Relaxed structures: P212121 Ag2GeO3(010) on Fmmm Cs2P3(001)

2 cells of Ag2GeO3(010) on 2 of Cs2P3(001), with [100] along [100]; the film is strained by +1.2% and −4.9% in the plane and +3.1% along its normal. The learned potential PET-MAD placed the film on the substrate, for up to three pairs of terminations. DFT then relaxed up to 6 Å on each side of the interface, with the rest of the substrate held and the rest of the film rigid, and the same atoms of each slab alone.

The interface (56 Ag, 24 Cs, 28 Ge, 84 O and 36 P atoms), relaxed in r2SCAN+rVV10:
228
Lattice="-6.4676 6.849 0 -7.2529 -6.849 0 0 0 61.44" pbc="T T F"
Cs -7.056 -3.422 6.83
Cs -6.663 3.427 6.83
P -10.487 -3.421 8.214
P -3.627 -3.421 8.214
P -9.217 -4.757 9.29
P -4.905 -2.088 9.292
P -8.824 2.092 9.29
P -4.512 4.761 9.292
Cs -8.426 -1.41 10.372
Cs -1.566 -1.41 10.372
Cs -12.155 1.411 10.373
Cs -5.295 1.411 10.373
P -9.197 -4.754 11.431
P -4.923 -2.098 11.434
P -8.804 2.095 11.431
P -4.531 4.751 11.434
P -3.627 -3.425 12.524
P -3.234 3.424 12.524
Cs -7.057 -3.424 14.109
Cs -10.29 0 14.109
Cs -3.43 0 14.109
Cs -6.664 3.425 14.109
P -6.86 0 15.695
P 0 0 15.695
P -5.589 -1.346 16.78
P -8.131 1.346 16.78
P -1.271 1.346 16.78
P -5.196 5.503 16.78
Cs -5.164 -4.877 17.852
Cs -8.949 -1.972 17.852
Cs -2.088 -1.972 17.852
Cs -4.772 1.972 17.852
P -5.589 -1.346 18.924
P -8.131 1.346 18.924
P -1.271 1.346 18.924
P -5.196 5.503 18.924
P -6.86 0 20.009
P 0 0 20.009
Cs -7.057 -3.424 21.595
Cs -10.29 0 21.595
Cs -3.43 0 21.595
Cs -6.664 3.425 21.595
P -3.626 -3.424 23.18
P -3.234 3.424 23.18
P -11.695 -1.938 24.118
P -9.22 -4.714 24.283
P -4.835 -1.994 24.252
P -8.822 2.158 24.4
Cs -1.465 -1.283 25.072
Cs -5.415 1.534 25.287
Cs -8.341 -1.451 25.481
Cs -5.678 -5.358 25.676
P -4.6 4.834 26.267
P -4.855 -1.816 26.399
P -2.059 2.15 26.44
P -8.703 2.383 26.579
P -10.608 -3.263 27.382
P -3.294 -2.844 27.516
Ag -8.791 0.561 28.198
Ag -5.659 -3.307 28.413
O -8.777 -1.658 28.414
O -12.385 1.237 28.487
Cs -6.873 5.471 28.82
Cs -3.873 0.937 29.193
Ge -8.328 -2.477 29.872
Ag -9.719 3.6 29.944
O -8.496 -4.261 30.026
Ge -11.612 0.816 29.952
O -6.633 -2.078 30.142
O -11.726 -0.953 30.165
Ag -6.859 0.264 30.227
O -9.947 1.29 30.185
O -6.043 -5.27 31.317
O -9.259 -1.878 31.282
O -1.114 -0.006 31.283
O -4.346 3.266 31.293
Ge -7.824 -5.195 31.408
Ge -11.032 -1.935 31.459
Ag -6.462 3.094 31.553
Ag -5.509 -2.759 31.843
Ag -3.147 -0.265 31.899
O -5.276 -0.027 31.917
O -8.549 3.47 31.864
Ag -8.918 0.674 31.972
O -8.214 -4.549 32.972
O -11.405 -1.232 33.008
Ag -6.538 5.798 33.118
Ag -3.347 2.39 33.197
Ag -7.916 -2.475 33.43
Ge -9.262 3.61 33.444
O -4.468 -3.709 33.511
O -7.709 -0.264 33.532
Ge -6.033 0.212 33.458
Ag -11.257 0.894 33.453
O -5.896 1.952 33.801
O -2.61 -1.512 33.86
O -5.232 -0.642 34.798
O -8.466 2.783 34.798
Ge -3.48 -0.617 35.129
O -2.926 1.03 35.056
Ge -6.714 2.807 35.129
O -6.159 4.455 35.056
Ag -8.035 -5.77 35.181
Ag -11.269 -2.345 35.181
Ag -5.792 -3.145 35.325
Ag -9.026 0.28 35.325
O -9.185 -2.222 35.469
O -12.419 1.203 35.469
O -3.169 -1.301 36.686
O -6.403 2.124 36.686
Ag -3.908 2.114 36.824
Ag -7.141 5.539 36.824
Ge -8.491 -2.549 37.017
Ag -6.631 0.043 36.974
Ge -11.725 0.875 37.017
Ag -9.865 3.467 36.974
O -6.803 -2.106 37.084
O -10.036 1.319 37.084
O -8.628 -4.291 37.362
O -11.861 -0.866 37.362
O -6.059 -5.125 38.369
O -9.293 -1.701 38.369
O -1.115 0.054 38.631
O -4.349 3.479 38.631
Ge -7.811 -5.147 38.702
Ge -11.044 -1.723 38.702
Ag -3.257 0.002 38.754
Ag -6.491 3.427 38.754
Ag -5.498 -2.623 38.896
Ag -8.732 0.802 38.896
O -5.34 -0.117 39.042
O -8.573 3.308 39.042
O -8.112 -4.464 40.261
O -11.346 -1.039 40.261
Ag -3.36 2.395 40.391
Ag -6.593 5.819 40.391
Ag -7.893 -2.379 40.544
Ag -11.126 1.045 40.544
Ge -6.033 0.209 40.59
Ge -9.267 3.633 40.59
O -4.489 -3.655 40.654
O -7.723 -0.231 40.654
O -2.661 -1.474 40.934
O -5.895 1.951 40.934
O -5.232 -0.642 41.941
O -8.466 2.783 41.941
O -2.926 1.03 42.198
O -6.159 4.455 42.198
Ag -8.035 -5.77 42.324
Ag -11.269 -2.345 42.324
Ge -3.48 -0.617 42.272
Ge -6.714 2.807 42.272
Ag -5.792 -3.145 42.467
Ag -9.026 0.28 42.467
O -9.185 -2.222 42.612
O -12.419 1.203 42.612
O -3.169 -1.301 43.829
O -6.403 2.124 43.829
Ag -3.908 2.114 43.967
Ag -7.141 5.539 43.967
Ag -6.631 0.043 44.117
Ag -9.865 3.467 44.117
Ge -8.491 -2.549 44.16
O -6.803 -2.106 44.227
Ge -11.725 0.875 44.16
O -10.036 1.319 44.227
O -8.628 -4.291 44.505
O -11.861 -0.866 44.505
O -6.059 -5.125 45.512
O -9.293 -1.701 45.512
Ge -7.811 -5.147 45.845
Ge -11.044 -1.723 45.845
O -1.115 0.054 45.774
O -4.349 3.479 45.774
Ag -3.257 0.002 45.897
Ag -6.491 3.427 45.897
Ag -5.498 -2.623 46.039
Ag -8.732 0.802 46.039
O -5.34 -0.117 46.185
O -8.573 3.308 46.185
O -8.112 -4.464 47.404
O -11.346 -1.039 47.404
Ag -3.36 2.395 47.534
Ag -6.593 5.819 47.534
Ag -7.893 -2.379 47.687
Ge -6.033 0.209 47.733
Ag -11.126 1.045 47.687
Ge -9.267 3.633 47.733
O -4.489 -3.655 47.797
O -7.723 -0.231 47.797
O -2.661 -1.474 48.077
O -5.895 1.951 48.077
O -5.213 -0.663 49.039
O -8.447 2.762 49.039
O -2.888 1.015 49.334
O -6.122 4.439 49.334
Ge -3.479 -0.626 49.404
Ge -6.713 2.798 49.404
Ag -7.915 -5.675 49.453
Ag -11.149 -2.251 49.453
Ag -5.768 -3.208 49.715
Ag -9.002 0.216 49.715
O -9.046 -2.235 49.894
O -12.28 1.19 49.894
O -3.25 -1.394 50.938
O -6.484 2.031 50.938
Ag -3.739 2.23 50.933
Ag -6.973 5.654 50.933
Ag -6.511 -0.034 51.291
Ag -9.744 3.39 51.291
Ge -8.324 -2.584 51.446
Ge -11.558 0.841 51.446
O -6.653 -2.109 51.49
O -9.886 1.315 51.49
O -8.385 -4.364 51.636
O -11.618 -0.94 51.636
Ag -3.461 0.059 52.63
Ag -6.695 3.483 52.63
O -1.151 -0.121 52.7
O -4.385 3.304 52.7
O -5.986 -5.342 52.82
O -9.219 -1.918 52.82
Ge -7.737 -5.317 53.011
Ge -10.971 -1.893 53.011
Ag -3.015 2.387 54.059
Ag -6.249 5.811 54.059
O -8.325 -4.925 54.574
O -11.559 -1.5 54.574

The strained slab of P212121 Ag2GeO3(010) alone (56 Ag, 28 Ge and 84 O atoms), relaxed in r2SCAN+rVV10:
168
Lattice="-6.4676 6.849 0 -7.2529 -6.849 0 0 0 40.32" pbc="T T F"
O -8.739 -2.076 7.035
O -11.971 1.349 7.036
Ag -5.812 -3.507 7.536
Ag -9.046 -0.082 7.535
Ge -8.356 -2.667 8.599
Ge -11.589 0.758 8.6
O -8.433 -4.418 8.789
O -11.668 -0.993 8.789
O -6.682 -2.082 8.907
O -9.915 1.342 8.908
Ag -3.466 -3.179 8.965
Ag -6.7 0.246 8.965
O -6.033 -5.391 9.978
O -9.267 -1.966 9.978
O -1.133 -0.144 10.109
O -4.366 3.28 10.109
Ge -7.815 -5.35 10.16
Ge -11.049 -1.926 10.16
Ag -3.213 -0.19 10.306
Ag -6.447 3.234 10.306
Ag -5.626 -2.788 10.658
O -5.278 -0.068 10.657
Ag -8.86 0.636 10.658
O -8.511 3.357 10.657
O -8.122 -4.614 11.711
O -11.356 -1.189 11.711
Ag -3.312 2.331 11.873
Ag -6.545 5.755 11.873
Ag -7.986 -2.515 12.152
Ge -6.027 0.207 12.192
Ag -11.22 0.909 12.152
Ge -9.261 3.631 12.192
O -4.467 -3.713 12.251
O -7.701 -0.289 12.251
O -2.66 -1.488 12.547
O -5.894 1.936 12.547
O -5.23 -0.642 13.527
O -8.464 2.782 13.527
O -2.924 1.03 13.784
O -6.158 4.454 13.784
Ag -8.033 -5.77 13.909
Ag -11.267 -2.346 13.909
Ge -3.478 -0.618 13.857
Ge -6.712 2.807 13.857
Ag -5.791 -3.145 14.053
Ag -9.024 0.279 14.053
O -9.184 -2.222 14.198
O -12.417 1.202 14.198
O -3.167 -1.301 15.414
O -6.401 2.123 15.414
Ag -3.906 2.114 15.552
Ag -7.14 5.538 15.552
Ge -8.489 -2.55 15.745
Ag -6.629 0.042 15.702
Ge -11.723 0.875 15.745
Ag -9.863 3.467 15.702
O -6.801 -2.107 15.813
O -10.035 1.318 15.813
O -8.626 -4.292 16.09
O -11.86 -0.867 16.09
O -6.057 -5.126 17.097
O -9.291 -1.702 17.097
Ge -7.809 -5.148 17.43
Ge -11.043 -1.723 17.43
O -1.113 0.054 17.359
O -4.347 3.478 17.359
Ag -3.256 0.002 17.482
Ag -6.489 3.426 17.482
Ag -5.496 -2.623 17.624
Ag -8.73 0.801 17.624
O -5.338 -0.117 17.77
O -8.572 3.307 17.77
O -8.111 -4.465 18.989
O -11.344 -1.04 18.989
Ag -3.358 2.394 19.12
Ag -6.592 5.819 19.12
Ag -7.891 -2.38 19.272
Ge -6.031 0.208 19.318
Ag -11.124 1.045 19.272
Ge -9.265 3.633 19.318
O -4.487 -3.656 19.383
O -7.721 -0.232 19.383
O -2.66 -1.474 19.662
O -5.894 1.95 19.662
O -5.23 -0.642 20.669
O -8.464 2.782 20.669
O -2.924 1.03 20.927
O -6.158 4.454 20.927
Ge -3.478 -0.618 21
Ge -6.712 2.807 21
Ag -8.033 -5.77 21.052
Ag -11.267 -2.346 21.052
Ag -5.791 -3.145 21.196
Ag -9.024 0.279 21.196
O -9.184 -2.222 21.34
O -12.417 1.202 21.34
O -3.167 -1.301 22.557
O -6.401 2.123 22.557
Ag -3.906 2.114 22.695
Ag -7.14 5.538 22.695
Ag -6.629 0.042 22.845
Ag -9.863 3.467 22.845
Ge -8.489 -2.55 22.888
Ge -11.723 0.875 22.888
O -6.801 -2.107 22.956
O -10.035 1.318 22.956
O -8.626 -4.292 23.233
O -11.86 -0.867 23.233
O -6.057 -5.126 24.24
O -9.291 -1.702 24.24
O -1.113 0.054 24.502
O -4.347 3.478 24.502
Ge -7.809 -5.148 24.573
Ge -11.043 -1.723 24.573
Ag -3.256 0.002 24.625
Ag -6.489 3.426 24.625
Ag -5.496 -2.623 24.767
Ag -8.73 0.801 24.767
O -5.338 -0.117 24.913
O -8.572 3.307 24.913
O -8.111 -4.465 26.132
O -11.344 -1.04 26.132
Ag -3.358 2.394 26.262
Ag -6.592 5.819 26.262
Ag -7.891 -2.38 26.415
Ag -11.124 1.045 26.415
O -4.487 -3.656 26.526
O -7.721 -0.232 26.526
Ge -6.031 0.208 26.461
Ge -9.265 3.633 26.461
O -2.66 -1.474 26.805
O -5.894 1.95 26.805
O -5.211 -0.664 27.767
O -8.445 2.761 27.767
Ge -3.477 -0.627 28.132
O -2.887 1.014 28.063
Ge -6.711 2.798 28.132
O -6.12 4.439 28.063
Ag -7.913 -5.676 28.181
Ag -11.147 -2.251 28.181
Ag -5.767 -3.209 28.443
Ag -9 0.216 28.443
O -9.045 -2.235 28.622
O -12.278 1.189 28.622
O -3.249 -1.394 29.666
O -6.483 2.03 29.666
Ag -3.737 2.229 29.661
Ag -6.971 5.654 29.661
Ag -6.509 -0.035 30.019
Ag -9.743 3.389 30.019
Ge -8.322 -2.584 30.174
O -6.651 -2.11 30.218
Ge -11.556 0.84 30.174
O -9.885 1.315 30.218
O -8.383 -4.365 30.364
O -11.617 -0.94 30.364
O -1.149 -0.121 31.428
Ag -3.459 0.058 31.358
O -4.383 3.303 31.428
Ag -6.693 3.482 31.358
O -5.984 -5.343 31.548
O -9.218 -1.918 31.548
Ge -7.736 -5.318 31.739
Ge -10.969 -1.893 31.739
Ag -3.013 2.386 32.787
Ag -6.247 5.811 32.787
O -8.324 -4.925 33.302
O -11.557 -1.501 33.302

The interface (56 Ag, 24 Cs, 28 Ge, 84 O and 36 P atoms), relaxed in r2SCAN+rVV10:
228
Lattice="-6.4676 6.849 0 -7.2529 -6.849 0 0 0 61.44" pbc="T T F"
Cs -7.056 -3.422 6.629
Cs -6.663 3.427 6.629
P -10.487 -3.421 8.013
P -3.627 -3.421 8.013
P -9.217 -4.757 9.089
P -4.905 -2.088 9.091
P -8.824 2.092 9.089
P -4.512 4.761 9.091
Cs -8.426 -1.41 10.171
Cs -1.566 -1.41 10.171
Cs -12.155 1.411 10.172
Cs -5.295 1.411 10.172
P -9.197 -4.754 11.23
P -4.923 -2.098 11.233
P -8.804 2.095 11.23
P -4.531 4.751 11.233
P -3.627 -3.425 12.323
P -3.234 3.424 12.323
Cs -7.057 -3.424 13.908
Cs -10.29 0 13.908
Cs -3.43 0 13.908
Cs -6.664 3.425 13.908
P -6.86 0 15.494
P 0 0 15.494
P -5.589 -1.346 16.579
P -8.131 1.346 16.579
P -1.271 1.346 16.579
P -5.196 5.503 16.579
Cs -5.164 -4.877 17.651
Cs -8.949 -1.972 17.651
Cs -2.088 -1.972 17.651
Cs -4.772 1.972 17.651
P -5.589 -1.346 18.723
P -8.131 1.346 18.723
P -1.271 1.346 18.723
P -5.196 5.503 18.723
P -6.86 0 19.808
P 0 0 19.808
Cs -7.057 -3.424 21.394
Cs -10.29 0 21.394
Cs -3.43 0 21.394
Cs -6.664 3.425 21.394
P -3.626 -3.424 22.979
P -3.234 3.424 22.979
P -9.147 -4.707 24.101
P -11.754 -2.071 24.113
P -4.95 -2.148 24.111
P -8.844 2.039 24.075
Cs -1.469 -1.37 25.124
Cs -5.323 1.382 25.131
Cs -8.445 -1.398 25.357
Cs -12.156 1.394 25.691
P -4.747 -1.98 26.217
P -2.008 2.036 26.225
P -8.726 2.181 26.185
P -4.579 4.654 26.241
P -3.308 3.327 27.337
P -9.916 3.557 27.317
Cs -7.086 -2.788 28.86
Cs -6.691 2.866 28.992
O -7.232 0.066 30.093
O -6.483 -5.337 30.271
O -9.694 -1.472 30.588
O -4.835 -3.011 30.831
Ag -5.336 0.594 30.945
Ag -6.314 6.494 30.918
Ag -10.031 -3.513 31.095
Ge -8.397 -0.514 31.242
Ag -9.198 4.191 31.166
O -6.94 4.511 31.336
O -3.32 1.273 31.356
Ge -5.635 -4.415 31.494
Ag -11.159 -0.82 32.503
O -11.009 1.46 32.49
Ag -8.958 1.685 32.568
O -7.75 -1.298 32.663
Ag -5.623 -1.472 32.794
O -6.887 2.063 32.813
Ge -6.457 3.743 32.833
Ag -7.666 -3.737 32.884
O -3.474 -1.208 32.925
Ge -2.99 0.452 32.86
O -4.69 3.824 33.137
O -1.251 0.531 33.22
O -3.904 1.251 34.174
O -7.227 4.633 34.172
O -9.378 -3.426 34.381
O -12.539 -0.156 34.429
Ge -0.524 -0.473 34.518
Ge -3.815 2.992 34.489
Ag -5.781 -4.843 34.595
Ag -9.192 -1.287 34.619
Ag -6.424 0.752 34.638
Ag -3.209 -2.594 34.719
O -5.67 -2.713 34.895
O -8.922 0.798 34.86
O -1.214 -0.113 36.064
O -4.448 3.312 36.064
Ag -8.334 -4.465 36.194
Ag -11.567 -1.041 36.194
Ag -3.308 -0.213 36.347
Ag -6.542 3.212 36.347
Ge -5.998 -1.921 36.393
Ge -9.232 1.503 36.393
O -5.462 -0.259 36.458
O -8.696 3.165 36.458
O -7.745 -1.959 36.737
O -10.979 1.466 36.737
O -5.195 -2.77 37.744
O -8.429 0.655 37.744
O -6.996 -4.976 38.002
O -10.23 -1.552 38.002
Ge -5.319 -4.517 38.075
Ge -8.553 -1.093 38.075
Ag -3.149 3.16 38.127
Ag -6.383 6.584 38.127
Ag -2.664 -2.353 38.27
Ag -5.898 1.071 38.27
O -3.392 1.087 38.415
O -6.625 4.511 38.415
O -7.889 -1.442 39.632
O -11.123 1.982 39.632
Ag -8.022 -3.934 39.77
Ag -11.256 -0.509 39.77
Ag -5.798 -1.334 39.92
Ag -9.032 2.091 39.92
O -3.643 -1.285 40.03
Ge -3.104 0.375 39.963
O -6.877 2.139 40.03
Ge -6.338 3.799 39.963
O -1.357 0.412 40.308
O -4.591 3.836 40.308
O -3.905 1.224 41.315
O -7.139 4.648 41.315
O -9.359 -3.415 41.577
Ge -0.549 -0.453 41.648
O -12.593 0.009 41.577
Ge -3.783 2.971 41.648
Ag -5.951 -4.704 41.7
Ag -9.185 -1.279 41.7
Ag -3.202 -2.617 41.842
Ag -6.436 0.807 41.842
O -5.713 -2.632 41.988
O -8.947 0.792 41.988
O -1.214 -0.113 43.207
O -4.448 3.312 43.207
Ag -8.334 -4.465 43.337
Ag -11.567 -1.041 43.337
Ge -5.998 -1.921 43.536
Ag -3.308 -0.213 43.49
Ge -9.232 1.503 43.536
Ag -6.542 3.212 43.49
O -5.462 -0.259 43.6
O -8.696 3.165 43.6
O -7.745 -1.959 43.88
O -10.979 1.466 43.88
O -5.195 -2.77 44.887
O -8.429 0.655 44.887
O -6.996 -4.976 45.145
O -10.23 -1.552 45.145
Ge -5.319 -4.517 45.218
Ge -8.553 -1.093 45.218
Ag -3.149 3.16 45.27
Ag -6.383 6.584 45.27
Ag -2.664 -2.353 45.413
Ag -5.898 1.071 45.413
O -3.392 1.087 45.558
O -6.625 4.511 45.558
O -7.889 -1.442 46.775
O -11.123 1.982 46.775
Ag -8.022 -3.934 46.913
Ag -11.256 -0.509 46.913
Ag -5.798 -1.334 47.063
Ge -3.104 0.375 47.106
Ag -9.032 2.091 47.063
Ge -6.338 3.799 47.106
O -3.643 -1.285 47.173
O -6.877 2.139 47.173
O -1.357 0.412 47.451
O -4.591 3.836 47.451
O -3.905 1.224 48.458
O -7.139 4.648 48.458
O -9.359 -3.415 48.72
O -12.593 0.009 48.72
Ag -5.951 -4.704 48.843
Ag -9.185 -1.279 48.843
Ge -0.549 -0.453 48.791
Ge -3.783 2.971 48.791
Ag -3.202 -2.617 48.985
Ag -6.436 0.807 48.985
O -5.713 -2.632 49.131
O -8.947 0.792 49.131
O -1.283 -0.11 50.311
O -4.517 3.315 50.311
Ag -8.329 -4.433 50.474
Ag -11.562 -1.009 50.474
Ag -3.37 -0.163 50.605
Ag -6.604 3.261 50.605
Ge -6.014 -1.931 50.681
Ge -9.248 1.494 50.681
O -5.511 -0.264 50.769
O -8.745 3.161 50.769
O -7.761 -1.971 51.004
O -10.995 1.454 51.004
O -5.16 -2.797 51.999
O -8.393 0.627 51.999
O -7.017 -4.908 52.264
O -10.251 -1.484 52.264
Ge -5.33 -4.542 52.361
Ge -8.564 -1.117 52.361
Ag -3.3 3.286 52.477
Ag -6.534 6.71 52.477
Ag -2.771 -2.216 52.554
Ag -6.005 1.208 52.554
O -3.647 1.224 52.711
O -6.881 4.649 52.711
O -7.793 -1.526 53.861
O -11.026 1.898 53.861
Ag -5.696 -1.228 54.112
Ge -2.878 0.469 54.062
Ag -8.93 2.197 54.112
Ge -6.112 3.894 54.062
Ag -8.249 -3.653 54.193
Ag -11.482 -0.229 54.193
O -3.587 -1.048 54.44
O -6.82 2.377 54.44
O -1.545 1.186 54.79
O -4.779 4.61 54.79

The strained slab of P212121 Ag2GeO3(010) alone (56 Ag, 28 Ge and 84 O atoms), relaxed in r2SCAN+rVV10:
168
Lattice="-6.4676 6.849 0 -7.2529 -6.849 0 0 0 38.4" pbc="T T F"
O -4.434 -2.991 6.996
O -7.668 0.434 6.996
O -6.788 -4.872 7.403
O -10.022 -1.447 7.403
Ag -5.631 0.869 7.62
Ag -8.865 4.294 7.62
Ag -10.299 -3.56 7.718
Ag -13.533 -0.136 7.718
Ge -5.227 -4.258 7.759
Ge -8.461 -0.833 7.759
O -3.469 1.206 7.942
O -6.703 4.631 7.942
O -7.742 -1.656 9.096
O -10.975 1.768 9.096
Ag -7.9 -4.018 9.282
Ag -5.662 -1.455 9.315
Ag -11.134 -0.593 9.282
Ag -8.896 1.97 9.315
Ge -3.11 0.403 9.438
Ge -6.344 3.827 9.438
O -3.563 -1.268 9.515
O -6.797 2.157 9.515
O -1.358 0.477 9.8
O -4.592 3.902 9.8
O -3.924 1.248 10.79
O -7.158 4.672 10.79
O -9.343 -3.447 11.031
O -12.577 -0.023 11.031
Ge -0.55 -0.437 11.118
Ge -3.784 2.988 11.118
Ag -5.879 -4.742 11.211
Ag -9.113 -1.317 11.211
Ag -3.183 -2.61 11.3
Ag -6.417 0.815 11.3
O -5.698 -2.659 11.478
O -8.931 0.766 11.478
O -1.221 -0.107 12.675
O -4.455 3.318 12.675
Ag -8.34 -4.459 12.805
Ag -11.574 -1.035 12.805
Ge -6.005 -1.915 13.004
Ag -3.315 -0.207 12.958
Ge -9.239 1.509 13.004
Ag -6.549 3.218 12.958
O -5.469 -0.253 13.069
O -8.703 3.171 13.069
O -7.752 -1.953 13.348
O -10.986 1.472 13.348
O -5.202 -2.764 14.355
O -8.436 0.661 14.355
O -7.003 -4.97 14.613
O -10.237 -1.546 14.613
Ge -5.326 -4.511 14.686
Ge -8.56 -1.087 14.686
Ag -3.155 3.166 14.738
Ag -6.389 6.59 14.738
Ag -2.671 -2.347 14.882
Ag -5.904 1.077 14.882
O -3.398 1.093 15.026
O -6.632 4.517 15.026
O -7.896 -1.436 16.243
O -11.129 1.988 16.243
Ag -8.029 -3.928 16.381
Ag -11.263 -0.503 16.381
Ag -5.805 -1.328 16.531
Ag -9.039 2.097 16.531
O -3.65 -1.279 16.641
Ge -3.111 0.381 16.574
O -6.884 2.145 16.641
Ge -6.345 3.805 16.574
O -1.364 0.418 16.919
O -4.598 3.842 16.919
O -3.912 1.23 17.926
O -7.146 4.654 17.926
O -9.366 -3.409 18.188
O -12.6 0.015 18.188
Ag -5.958 -4.698 18.311
Ag -9.191 -1.273 18.311
Ge -0.556 -0.447 18.259
Ge -3.79 2.977 18.259
Ag -3.209 -2.611 18.453
Ag -6.443 0.813 18.453
O -5.72 -2.626 18.599
O -8.953 0.799 18.599
O -1.221 -0.107 19.818
O -4.455 3.318 19.818
Ag -8.34 -4.459 19.948
Ag -11.574 -1.035 19.948
Ge -6.005 -1.915 20.147
Ag -3.315 -0.207 20.101
Ge -9.239 1.509 20.147
Ag -6.549 3.218 20.101
O -5.469 -0.253 20.212
O -8.703 3.171 20.212
O -7.752 -1.953 20.491
O -10.986 1.472 20.491
O -5.202 -2.764 21.498
O -8.436 0.661 21.498
O -7.003 -4.97 21.755
Ge -5.326 -4.511 21.829
O -10.237 -1.546 21.755
Ge -8.56 -1.087 21.829
Ag -3.155 3.166 21.881
Ag -6.389 6.59 21.881
Ag -2.671 -2.347 22.024
Ag -5.904 1.077 22.024
O -3.398 1.093 22.169
O -6.632 4.517 22.169
O -7.896 -1.436 23.386
O -11.129 1.988 23.386
Ag -8.029 -3.928 23.524
Ag -11.263 -0.503 23.524
Ag -5.805 -1.328 23.674
Ge -3.111 0.381 23.717
Ag -9.039 2.097 23.674
Ge -6.345 3.805 23.717
O -3.65 -1.279 23.784
O -6.884 2.145 23.784
O -1.364 0.418 24.062
O -4.598 3.842 24.062
O -3.912 1.23 25.069
O -7.146 4.654 25.069
O -9.366 -3.409 25.331
O -12.6 0.015 25.331
Ge -0.556 -0.447 25.402
Ge -3.79 2.977 25.402
Ag -5.958 -4.698 25.454
Ag -9.191 -1.273 25.454
Ag -3.209 -2.611 25.596
Ag -6.443 0.813 25.596
O -5.72 -2.626 25.742
O -8.953 0.799 25.742
O -1.29 -0.103 26.922
O -4.523 3.321 26.922
Ag -8.335 -4.427 27.085
Ag -11.569 -1.003 27.085
Ag -3.377 -0.157 27.215
Ag -6.611 3.267 27.215
Ge -6.021 -1.925 27.291
Ge -9.255 1.5 27.291
O -5.518 -0.258 27.38
O -8.752 3.167 27.38
O -7.768 -1.965 27.615
O -11.002 1.46 27.615
O -5.166 -2.791 28.61
O -8.4 0.633 28.61
O -7.024 -4.902 28.875
O -10.258 -1.478 28.875
Ge -5.337 -4.536 28.972
Ge -8.571 -1.111 28.972
Ag -3.307 3.292 29.088
Ag -6.541 6.716 29.088
Ag -2.778 -2.211 29.165
Ag -6.012 1.214 29.165
O -3.654 1.23 29.322
O -6.888 4.655 29.322
O -7.799 -1.52 30.472
O -11.033 1.904 30.472
Ag -5.703 -1.222 30.723
Ge -2.885 0.475 30.672
Ag -8.937 2.203 30.723
Ge -6.119 3.9 30.672
Ag -8.255 -3.647 30.803
Ag -11.489 -0.223 30.803
O -3.593 -1.042 31.051
O -6.827 2.383 31.051
O -1.552 1.192 31.401
O -4.786 4.616 31.401
